Relaxed structures: F-43m ZrCoBi(110) on I-42d CuGaS2(110)

3 cells of ZrCoBi(110) on 2 of CuGaS2(110), with [1-1-2] along [1-10]; the film is strained by −0.7% and −2.1% in the plane and +1.3% along its normal. The learned potential PET-MAD placed the film on the substrate, for up to three pairs of terminations. DFT then relaxed up to 6 Å on each side of the interface, with the rest of the substrate held and the rest of the film rigid, and the same atoms of each slab alone.

The interface (33 Bi, 33 Co, 24 Cu, 24 Ga, 48 S and 33 Zr atoms), relaxed in r2SCAN+rVV10:
195
Lattice="4.3727 6.0972 0 -8.5019 6.0972 0 0 0 60.48" pbc="T T F"
S -3.189 2.337 7.463
S -5.254 8.434 7.463
S -7.486 5.406 7.787
S -1.048 5.406 7.787
Cu -1.369 3.237 8.316
Ga -5.573 6.471 8.307
Ga 0.864 6.471 8.307
Cu -3.434 9.334 8.316
Cu -6.149 8.968 9.484
Cu 0.289 8.968 9.484
S 0.088 2.283 9.695
S -4.242 5.25 9.662
S 2.195 5.25 9.662
Ga -2.126 6.092 9.66
Ga 4.312 6.092 9.66
S -1.976 8.38 9.695
S -3.174 2.287 11.528
Ga -1.013 3.061 11.539
S -7.455 5.346 11.546
S -1.018 5.346 11.546
Cu -5.294 6.093 11.524
Cu 1.143 6.093 11.524
S -5.239 8.384 11.528
Ga -3.078 9.158 11.539
Cu 0 0 13.415
S 0.029 2.285 13.416
Ga -4.251 3.049 13.415
Ga 2.186 3.049 13.415
S -4.22 5.337 13.413
S 2.218 5.337 13.413
Cu -2.065 6.097 13.415
S -2.035 8.382 13.416
S -3.187 2.288 15.292
Cu -1.032 3.049 15.29
S -1.003 5.334 15.289
Ga -5.283 6.097 15.29
Ga 1.154 6.097 15.29
S -5.252 8.385 15.292
Cu -3.097 9.146 15.29
S -3.067 11.431 15.289
Ga 0 0 17.166
S 0.031 2.288 17.164
Cu -4.251 3.049 17.166
Cu 2.186 3.049 17.166
S -4.221 5.334 17.168
S 2.216 5.334 17.168
Ga -2.065 6.097 17.166
S -2.033 8.385 17.164
Ga -1.032 3.049 19.042
S -7.438 5.337 19.044
S -1.001 5.337 19.044
Cu -5.283 6.097 19.042
Cu 1.154 6.097 19.042
S -5.254 8.382 19.04
S 1.183 8.382 19.04
Ga -3.097 9.146 19.042
Cu 0 0 20.918
S 0.029 2.285 20.92
Ga -4.251 3.049 20.918
Ga 2.186 3.049 20.918
S -4.22 5.337 20.916
S 2.218 5.337 20.916
Cu -2.065 6.097 20.918
S -2.035 8.382 20.92
S -3.187 2.288 22.795
Cu -1.032 3.049 22.794
S -1.003 5.334 22.792
Ga -5.283 6.097 22.794
Ga 1.154 6.097 22.794
S -5.252 8.385 22.795
Cu -3.097 9.146 22.794
S -3.067 11.431 22.792
Ga -0.024 0.045 24.644
Cu 2.095 3.088 24.595
S -4.157 5.296 24.615
S -2.004 8.366 24.581
S -0.027 2.318 24.735
S 2.213 5.358 24.721
Ga -1.986 6.086 24.718
Cu 0.138 9.114 24.701
Cu -5.304 6.245 26.333
Ga -3.131 9.161 26.385
S -7.411 5.385 26.493
S -5.305 8.519 26.54
Ga -1.187 3.03 26.607
S -0.814 5.294 26.573
S 1.091 8.284 26.578
Cu 1.398 5.978 26.904
S -3.955 5.399 28.015
S -2.092 8.528 28.217
Cu 4.286 6.054 28.287
Cu -1.928 6.277 28.306
Ga -4.198 3.09 28.568
Ga -5.246 7.425 28.637
S -0.576 2.143 28.669
S 2.338 5.141 28.843
Zr -3.657 5.537 30.61
Zr 2.098 7.7 30.63
Zr -4.904 9.771 30.603
Bi -6.517 4.699 30.7
Bi -0.762 6.593 30.712
Co 1.444 5.145 30.814
Co -5.683 7.24 30.82
Co 0.115 9.149 30.864
Bi 0.811 2.658 30.974
Co -0.788 2.093 32.89
Bi -4.271 7.686 32.93
Zr -1.403 8.685 32.935
Co -3.534 10.239 32.941
Bi -2.915 3.631 32.966
Zr -0.07 4.688 33.008
Bi 2.832 5.65 32.953
Co -2.145 6.157 32.974
Zr -7.145 6.618 33.005
Bi 0.64 2.602 35.155
Co -4.327 3.106 35.175
Co 1.412 5.151 35.165
Zr -3.597 5.653 35.158
Bi -0.742 6.688 35.179
Co -5.714 7.168 35.169
Zr 2.151 7.683 35.157
Zr -4.971 9.704 35.156
Bi -2.103 10.71 35.171
Co -0.771 2.093 37.367
Bi -2.918 3.617 37.365
Zr -0.033 4.633 37.367
Bi 2.831 5.65 37.365
Co -2.148 6.158 37.367
Zr -7.158 6.665 37.367
Bi -4.295 7.682 37.365
Zr -1.409 8.698 37.367
Co -3.524 10.223 37.367
Bi 0.644 2.601 39.574
Co -4.334 3.109 39.575
Co 1.415 5.141 39.575
Zr -3.596 5.649 39.575
Bi -0.732 6.666 39.574
Co -5.711 7.174 39.575
Zr 2.154 7.681 39.575
Zr -4.972 9.714 39.575
Bi -2.108 10.731 39.574
Co -0.771 2.093 41.784
Bi -2.918 3.617 41.783
Zr -0.033 4.633 41.784
Bi 2.831 5.65 41.783
Co -2.148 6.158 41.784
Zr -7.158 6.665 41.784
Bi -4.295 7.682 41.783
Zr -1.409 8.698 41.784
Co -3.524 10.223 41.784
Bi 0.644 2.601 43.991
Co -4.334 3.109 43.993
Co 1.415 5.141 43.993
Zr -3.596 5.649 43.993
Bi -0.732 6.666 43.991
Co -5.711 7.174 43.993
Zr 2.154 7.681 43.993
Zr -4.972 9.714 43.993
Bi -2.108 10.731 43.991
Co -0.771 2.093 46.202
Bi -2.918 3.617 46.2
Zr -0.033 4.633 46.202
Bi 2.831 5.65 46.2
Co -2.148 6.158 46.202
Zr -7.158 6.665 46.202
Bi -4.295 7.682 46.2
Zr -1.409 8.698 46.202
Co -3.524 10.223 46.202
Bi 0.63 2.598 48.422
Co 1.409 5.139 48.373
Zr -3.61 5.644 48.37
Bi -0.746 6.662 48.422
Co -5.716 7.171 48.373
Zr 2.139 7.677 48.37
Co 0.033 9.203 48.373
Zr -4.986 9.709 48.37
Bi -2.123 10.727 48.422
Bi -2.893 3.63 50.523
Bi 2.856 5.662 50.523
Bi -4.27 7.695 50.523
Co -0.805 2.081 50.623
Co -2.182 6.146 50.623
Co -3.558 10.211 50.623
Zr -0.016 4.634 50.676
Zr -7.141 6.667 50.676
Zr -1.392 8.699 50.676
Co 1.397 5.136 52.592
Co -5.728 7.169 52.592
Co 0.021 9.201 52.592
Zr -3.628 5.645 52.657
Zr 2.121 7.677 52.657
Zr -5.004 9.71 52.657
Bi 0.598 2.589 53.038
Bi -0.779 6.654 53.038
Bi -2.155 10.719 53.038

The strained slab of F-43m ZrCoBi(110) alone (33 Bi, 33 Co and 33 Zr atoms), relaxed in r2SCAN+rVV10:
99
Lattice="4.3727 6.0972 0 -8.5019 6.0972 0 0 0 35.84" pbc="T T F"
Bi 0.582 2.561 6.633
Bi -0.795 6.626 6.633
Bi -2.171 10.69 6.633
Zr -3.628 5.613 7.048
Zr 2.121 7.644 7.048
Zr -5.005 9.677 7.048
Co -4.303 3.098 7.098
Co 1.446 5.13 7.098
Co -5.68 7.162 7.098
Zr 0.085 4.64 9.023
Zr -7.041 6.672 9.023
Zr -1.292 8.705 9.023
Co -0.744 2.072 9.058
Co -2.121 6.137 9.058
Co -3.497 10.202 9.058
Bi -2.804 3.63 9.17
Bi 2.945 5.662 9.17
Bi -4.18 7.695 9.17
Zr -2.163 1.573 11.323
Bi 0.701 2.592 11.273
Co -4.265 3.104 11.318
Bi -6.425 4.625 11.273
Co 1.484 5.136 11.318
Zr -3.539 5.638 11.323
Bi -0.676 6.657 11.273
Co -5.641 7.169 11.318
Zr -4.915 9.703 11.323
Co -0.701 2.087 13.505
Bi -2.848 3.612 13.503
Zr 0.038 4.627 13.505
Bi 2.901 5.644 13.503
Co -2.078 6.152 13.505
Zr -7.088 6.66 13.505
Bi -4.225 7.677 13.503
Zr -1.339 8.692 13.505
Co -3.454 10.217 13.505
Zr -2.149 1.579 15.714
Bi 0.715 2.596 15.712
Co -4.264 3.103 15.714
Bi -6.411 4.628 15.712
Co 1.485 5.136 15.714
Zr -3.525 5.644 15.714
Bi -0.662 6.66 15.712
Co -5.64 7.168 15.714
Zr -4.902 9.708 15.714
Co -0.701 2.087 17.922
Bi -2.848 3.612 17.921
Zr 0.038 4.627 17.922
Bi 2.901 5.644 17.921
Co -2.078 6.152 17.922
Zr -7.088 6.66 17.922
Bi -4.225 7.677 17.921
Zr -1.339 8.692 17.922
Co -3.454 10.217 17.922
Zr -2.149 1.579 20.131
Bi 0.715 2.596 20.13
Co -4.264 3.103 20.131
Bi -6.411 4.628 20.13
Co 1.485 5.136 20.131
Zr -3.525 5.644 20.131
Bi -0.662 6.66 20.13
Co -5.64 7.168 20.131
Zr -4.902 9.708 20.131
Co -0.701 2.087 22.34
Bi -2.848 3.612 22.338
Zr 0.038 4.627 22.34
Bi 2.901 5.644 22.338
Co -2.078 6.152 22.34
Zr -7.088 6.66 22.34
Bi -4.225 7.677 22.338
Zr -1.339 8.692 22.34
Co -3.454 10.217 22.34
Zr -2.163 1.574 24.508
Co -4.269 3.101 24.512
Co 1.48 5.133 24.512
Zr -3.54 5.639 24.508
Co -5.646 7.165 24.512
Zr -4.916 9.704 24.508
Bi 0.7 2.592 24.56
Bi -6.425 4.625 24.56
Bi -0.676 6.657 24.56
Bi -2.823 3.624 26.661
Bi 2.926 5.657 26.661
Bi -4.199 7.689 26.661
Co -0.735 2.075 26.762
Zr 0.055 4.629 26.815
Co -2.111 6.14 26.762
Zr -7.071 6.661 26.815
Zr -1.322 8.694 26.815
Co -3.488 10.205 26.762
Co -4.282 3.099 28.73
Co 1.468 5.131 28.73
Co -5.658 7.163 28.73
Zr -2.181 1.574 28.795
Zr -3.558 5.639 28.795
Zr -4.934 9.704 28.795
Bi 0.668 2.583 29.176
Bi -0.709 6.648 29.176
Bi -2.085 10.713 29.176
